Relaxed structures: BeY on amorphous SiO2

The learned potential PET-MAD made the oxide and the electrode by melting and quenching. DFT then relaxed the atoms toward forces of 0.1 eV/Å.

A periodic stack of oxide and electrode (Be30O68Si34Y29), relaxed in r2SCAN:
161
Lattice="10.5 0 0 0 10.5 0 0 0 26.5353" pbc="T T T"
Si 8.082 8.576 0.047
O 4.984 2.517 0.105
O 1.343 4.889 0.152
O 2.912 7 0.291
O 7.581 7.146 0.608
O 6.072 4.948 0.727
Si 4.067 8.022 0.784
Si 5.806 3.411 1.163
O 8.022 9.698 1.224
O 7.278 2.757 1.384
O 9.921 3.567 1.472
Si 6.522 6.312 1.488
Si 0.869 4.31 1.571
O 5.192 7.225 1.647
O 3.511 9.165 1.794
O 2.062 3.321 2.042
Si 8.674 2.835 2.219
O 4.8 3.41 2.444
O 9.153 1.303 2.462
O 0.7 5.514 2.646
Si 8.588 10.294 2.601
O 3.395 1.192 2.667
Si 3.351 2.793 2.844
O 7.241 5.943 2.892
Si 3.221 10.133 3.035
O 9.749 9.281 3.071
O 1.728 9.866 3.55
O 8.297 3.602 3.601
O 7.462 10.357 3.776
Si 7.914 5.109 4.124
Si 0.454 9.089 4.115
Si 0.427 5.973 4.17
O 0.756 7.541 4.344
O 4.212 9.871 4.307
O 3.159 3.231 4.399
O 9.367 5.739 4.562
O 0.788 1.79 5.083
O 1.527 5.228 5.113
O 6.849 5.087 5.324
Si 7.341 0.183 5.351
Si 2.853 4.389 5.494
O 0.033 9.769 5.544
O 5.907 0.956 5.592
Si 4.485 0.131 5.698
Si 10.252 0.807 5.939
O 8.652 1.055 5.864
O 4.16 5.214 5.878
O 3.192 0.983 6.203
O 7.263 9.288 6.187
Si 1.867 1.905 6.34
Si 5.741 5.354 6.576
O 5.819 7.056 6.712
O 2.321 3.417 6.782
O 4.744 9.532 6.879
Si 6.105 8.577 7.09
O 0.638 1.237 7.333
O 6.352 8.77 8.68
Y 6.468 3.435 9.025
Y 2.793 4.331 9.234
Y 4.614 10.404 9.303
Y 0.015 1.813 9.631
Y 1.417 8.269 9.775
Y 5.149 7.045 9.855
Y 7.953 9.46 10.267
Be 4.264 2.346 10.608
Be 8.709 4.133 10.614
Be 2.445 0.688 10.8
Be 0.356 4.509 10.765
Be 8.11 1.786 10.941
Be 6.09 1.424 11.132
Be 4.923 4.414 11.093
Be 6.925 5.487 11.203
Be 1.819 5.957 11.389
Be 3.184 9.299 11.556
Be 6.93 3.482 11.733
Be 5.271 9.16 11.899
Be 4.284 0.686 11.952
Y 9.446 6.664 11.972
Y 2.11 2.983 12.314
Be 6.791 7.595 12.275
Be 1.613 7.864 12.486
Y 0.305 10.338 12.475
Y 4.114 6.7 12.973
Y 9.254 3.252 13.221
Be 7.005 5.323 13.34
Y 7.084 0.136 13.385
Y 5.096 2.954 13.678
Y 1.248 5.566 14.352
Y 3.6 10.231 14.387
Be 1.663 8.248 14.604
Be 8.717 5.655 14.926
Y 9.447 8.597 15.034
Be 7.261 4.056 15.145
Y 6.393 7.435 15.345
Be 3.354 7.665 15.695
Be 9.765 4.113 15.922
Y 1.737 2.665 16.112
Be 6.206 0.128 16.168
Be 6.155 2.42 16.224
Y 8.82 1.291 16.266
Y 4.339 5.022 16.282
Be 4.725 9.172 16.759
Be 4.413 1.069 16.941
Y 1.969 9.634 17.18
Y 0.553 6.485 17.559
Be 4.038 7.479 17.737
Be 7.382 9.521 17.695
Y 7.756 4.653 17.801
Si 9.706 9.335 17.852
Be 6.518 1.283 17.965
Be 6.076 7.769 18.027
Be 5.389 5.979 18.733
Y 4.734 3.124 18.917
O 9.261 5.747 19.133
Y 5.059 9.944 19.32
Y 8.585 0.654 19.723
O 0.993 6.586 19.876
Y 8.165 7.754 19.881
Y 3.029 7.364 20.348
O 2.95 9.766 20.28
O 1.486 1.656 20.374
Si 10.326 5.603 20.373
O 0.407 4.114 20.597
Si 2.254 0.403 21.166
O 9.147 9.514 21.215
Si 0.693 2.723 21.314
O 9.731 2.047 21.605
O 9.435 6.101 21.654
O 3.381 1.266 22.027
O 2.657 6.244 22.14
O 1.117 10.236 22.112
O 7.22 7.276 22.175
Si 5.5 7.63 22.31
O 7.353 1.952 22.44
Si 10.122 9.697 22.478
O 3.858 3.931 22.589
O 1.465 2.859 22.742
O 7.434 4.713 22.799
Si 8.219 6.127 22.76
Si 8.901 1.703 22.985
Si 3.066 2.575 22.975
Si 3.635 5.498 23.141
O 5.065 6.269 23.21
O 10.329 8.39 23.368
O 9.426 0.297 23.499
Si 7.268 3.271 23.466
O 5.441 8.853 23.454
O 8.756 2.868 24.12
O 8.874 6.444 24.209
O 5.987 3.117 24.394
O 3.486 2.187 24.489
O 3.069 5.363 24.69
Si 10.047 7.494 24.666
O 5.477 0.537 24.944
Si 5.658 9.427 24.926
O 0.936 6.815 25.044
Si 4.98 2.049 25.105
O 7.172 9.108 25.379
Si 2.101 6.018 25.804
O 9.556 8.343 25.962
O 4.664 8.766 26.023

A periodic stack of oxide and electrode (Be30O68Si34Y29), relaxed in r2SCAN:
161
Lattice="10.5 0 0 0 10.5 0 0 0 27.4438" pbc="T T T"
Si 2.892 1.149 0.077
O 4.359 1.792 0.349
O 4.747 8.797 0.344
Si 8.564 7.73 1.137
O 7.004 8.085 1.411
O 2.31 0.663 1.503
Si 5.727 9.071 1.621
O 9.319 9.06 1.621
O 5.931 0.208 1.683
Si 5.141 1.615 1.759
O 9.217 6.462 1.946
O 5.888 3.038 2.209
O 10.477 0.631 2.399
O 1.367 6.103 2.421
O 3.638 4.591 2.534
Si 1.504 0.88 2.889
Si 9.413 10.046 2.867
O 4.022 1.885 2.982
Si 10.329 5.869 2.99
O 5.197 8.706 3.097
Si 4.58 3.432 3.177
O 10.044 4.296 3.334
Si 2.703 5.703 3.284
O 8.029 0.229 3.391
O 1.213 2.285 3.692
O 3.65 6.874 3.847
O 2.107 10.306 3.978
O 10.009 9.291 4.164
Si 10.413 3.062 4.341
O 10.234 6.646 4.405
Si 4.898 7.778 4.389
O 2.043 5.009 4.565
O 9.014 2.261 4.652
O 4.805 3.822 4.723
Si 7.959 1.013 4.826
O 6.2 6.884 4.856
O 6.384 1.295 5.181
Si 2.3 0.059 5.585
O 3.545 1.135 5.571
O 4.514 8.663 5.667
Si 9.955 9.694 5.727
O 0.484 3.517 5.83
O 8.569 0.013 5.976
Si 9.895 6.702 5.976
O 0.696 0.224 6.069
Si 1.625 4.667 6.062
O 8.423 6.014 6.138
Si 5.069 1.2 6.168
Si 4.658 4.048 6.328
Si 6.804 6.413 6.313
O 9.982 8.254 6.489
O 5.865 5.057 6.74
O 0.702 5.906 6.738
O 3.107 4.451 6.755
O 2.659 9.632 6.892
O 5.021 2.608 7.034
O 5.183 0.045 7.3
Si 4.228 9.004 7.352
O 6.678 7.288 7.615
Y 1.516 10.493 9.004
Y 1.546 6.504 9.148
Y 9.627 4.003 9.152
Y 6.407 5.659 9.233
Y 5.019 1.392 9.378
Y 8.307 9.607 9.803
Be 7.792 2.056 10.041
Be 9.949 1.565 10.165
Be 1.411 2.73 10.337
Be 9.421 6.767 10.338
Y 4.497 8.184 10.506
Be 0.299 8.506 10.484
Be 7.5 7.313 11.307
Be 10.48 10.403 11.414
Y 3.498 4.692 11.546
Be 8.119 5.255 11.49
Be 8.914 3.205 11.578
Be 8.635 1.193 11.861
Be 5.981 5.996 11.961
Y 2.93 0.762 12.096
Be 0.218 2.032 12.102
Y 6.24 3.11 12.063
Y 0.308 5.075 12.204
Be 9.399 8.041 12.194
Y 1.845 8.046 12.752
Y 6.617 9.815 12.818
Be 4.707 6.931 13.418
Be 5.234 4.923 14.064
Y 7.632 6.58 14.159
Y 9.875 10.351 14.15
Be 10.209 7.532 14.42
Y 8.607 3.114 14.543
Y 1.607 2.69 14.588
Be 10.325 5.528 14.851
Y 4.938 2.063 15.03
Y 4.216 9.23 15.048
Be 1.919 10.494 15.421
Y 2.786 5.791 15.481
Be 1.215 8.473 15.459
Be 7.38 0.605 15.626
Be 6.968 9.059 15.705
Be 6.316 4.377 15.823
Be 0.539 4.475 16.377
Be 0.283 6.773 16.498
Be 0.657 1.008 16.827
Be 8.991 1.38 16.757
Y 5.564 6.889 16.872
Be 3.001 1.103 17.007
Be 7.04 2.437 16.977
Be 2.015 3.122 17.257
Y 9.372 9.034 17.253
Y 8.515 5.092 17.454
Be 10.338 2.926 17.559
Y 2.356 8.882 17.814
Y 5.821 0.051 18.064
Y 4.642 3.561 18.11
Y 1.246 5.32 18.845
Y 1.507 1.558 19.403
Y 8.385 1.724 19.388
O 6.929 0.146 20.224
Si 9.909 9.175 20.152
O 10.151 0.476 20.774
O 6.034 8.239 20.861
O 0.751 8.634 21.086
O 8.652 8.894 21.278
Si 7.12 9.438 21.282
O 4.552 5.997 21.521
O 1.955 6.278 21.464
O 3.417 8.394 21.474
Si 4.841 7.61 21.741
Si 1.9 7.897 21.879
O 0.638 2.381 22.035
O 2.748 3.905 22.199
Si 3.187 5.466 22.228
Si 10.426 0.921 22.306
O 6.725 9.789 22.863
Si 1.417 3.426 23.014
O 0.851 0.017 23.334
O 5.211 7.768 23.317
O 9.162 0.867 23.37
O 0.488 4.7 23.433
O 1.765 7.927 23.51
O 3.29 5.88 23.8
Si 6.19 8.824 24.057
O 1.776 2.646 24.38
Si 10.139 0.064 24.477
Si 2.487 7.013 24.654
O 9.427 6.329 24.847
O 7.4 8.008 24.764
Si 0.162 5.278 24.939
O 9.721 9.119 25.059
O 5.336 9.542 25.255
Si 8.852 7.759 25.401
O 1.392 6.173 25.51
O 10.462 1.148 25.648
Si 0.872 2.506 25.731
O 3.346 7.883 25.703
O 0.019 3.909 25.852
Si 4.148 9.158 26.31
O 3.099 10.395 26.505
O 1.898 2.285 26.947
O 8.784 7.559 27
